Relaxed crystal structures

C6H2O2NBr3 (C2/c), relaxed in r2SCAN+D4:
{"group": "C2/c", "cell": {"a": 8.333, "b": 12.412, "c": 9.175, "beta": 111.35}, "sites": [["C", "4e", 0, 0.064, 0.25], ["C", "4e", 0, 0.8431, 0.25], ["C", "8f", 0.1236, 0.1032, 0.8722], ["C", "8f", 0.122, 0.0085, 0.3719], ["H", "8f", 0.2193, 0.1463, 0.9661], ["O", "8f", 0.064, 0.2277, 0.1663], ["N", "4e", 0, 0.1825, 0.25], ["Br", "4e", 0, 0.6912, 0.25], ["Br", "8f", 0.2103, 0.4165, 0.4643]]}

(C4H8O2)(Br2) (C2/m), relaxed in r2SCAN+D4:
{"group": "C2/m", "cell": {"a": 9.454, "b": 8.904, "c": 4.16, "beta": 91.44}, "sites": [["O", "4i", 0.1188, 0, 0.2089], ["C", "8j", 0.0791, 0.1319, 0.0321], ["H", "8j", 0.1104, 0.2282, 0.179], ["H", "8j", 0.1355, 0.1344, 0.8053], ["Br", "4i", 0.3815, 0, 0.3995]]}

(C4H8O2)(Br2) (C2/m), relaxed in r2SCAN:
{"group": "C2/m", "cell": {"a": 9.559, "b": 9.045, "c": 4.278, "beta": 92.91}, "sites": [["O", "4i", 0.1185, 0, 0.2082], ["C", "8j", 0.0784, 0.1297, 0.0344], ["H", "8j", 0.1099, 0.2247, 0.1783], ["H", "8j", 0.1334, 0.1321, 0.8157], ["Br", "4i", 0.3819, 0, 0.4009]]}

(C2H3N)2(Br2) (C2/m), relaxed in r2SCAN+D4:
{"group": "C2/m", "cell": {"a": 13.835, "b": 5.935, "c": 5.08, "beta": 112.39}, "sites": [["Br", "4i", 0.0704, 0, 0.9264], ["N", "4i", 0.2319, 0, 0.7441], ["C", "4i", 0.293, 0, 0.6409], ["C", "4i", 0.3696, 0, 0.5121], ["H", "4i", 0.3299, 0, 0.2809], ["H", "8j", 0.418, 0.1506, 0.5777]]}

(C3H6O)(Br2) (C2/c), relaxed in r2SCAN+D4:
{"group": "C2/c", "cell": {"a": 7.679, "b": 7.28, "c": 12.53, "beta": 114.65}, "sites": [["Br", "8f", -0.0011, 0.0948, 0.0761], ["O", "4e", 0, 0.3013, 0.25], ["C", "4e", 0, 0.4701, 0.25], ["C", "8f", 0.0394, 0.5762, 0.1606], ["H", "8f", 0.1139, 0.493, 0.1208], ["H", "8f", 0.1195, 0.701, 0.1986], ["H", "8f", 0.9013, 0.6191, 0.0923]]}

(C2H3N)2(Br2) (C2/m), relaxed in r2SCAN+D4:
{"group": "C2/m", "cell": {"a": 10.543, "b": 7.285, "c": 4.549, "beta": 105.29}, "sites": [["N", "4i", 0.09, 0, 0.8446], ["H", "4i", 0.1676, 0, 0.7317], ["Br", "4i", 0.3248, 0, 0.5514], ["C", "8j", 0.0472, 0.1617, 0.9199], ["H", "8j", 0.0874, 0.2855, 0.8483]]}

(C2H3N)2(Br2) (P21/m), relaxed in r2SCAN+D4:
{"group": "P2_1/m", "cell": {"a": 6.917, "b": 6.835, "c": 8.783, "beta": 103.5}, "sites": [["C", "2e", 0.8889, 0.25, 0.1286], ["N", "2e", 0.9263, 0.25, 0.285], ["N", "2e", 0.0619, 0.25, 0.0867], ["C", "2e", 0.1293, 0.25, 0.3435], ["C", "2e", 0.2139, 0.25, 0.2187], ["Br", "2e", 0.6406, 0.25, -0.0084], ["C", "2e", 0.7789, 0.25, 0.3788], ["H", "2e", 0.0829, 0.25, -0.0271], ["H", "2e", 0.3664, 0.25, 0.2105], ["H", "2e", 0.1912, 0.25, 0.4682], ["H", "2e", 0.8579, 0.25, 0.5014], ["H", "4f", 0.6891, 0.3821, 0.3525], ["Br", "2e", 0.2011, 0.25, 0.7675]]}
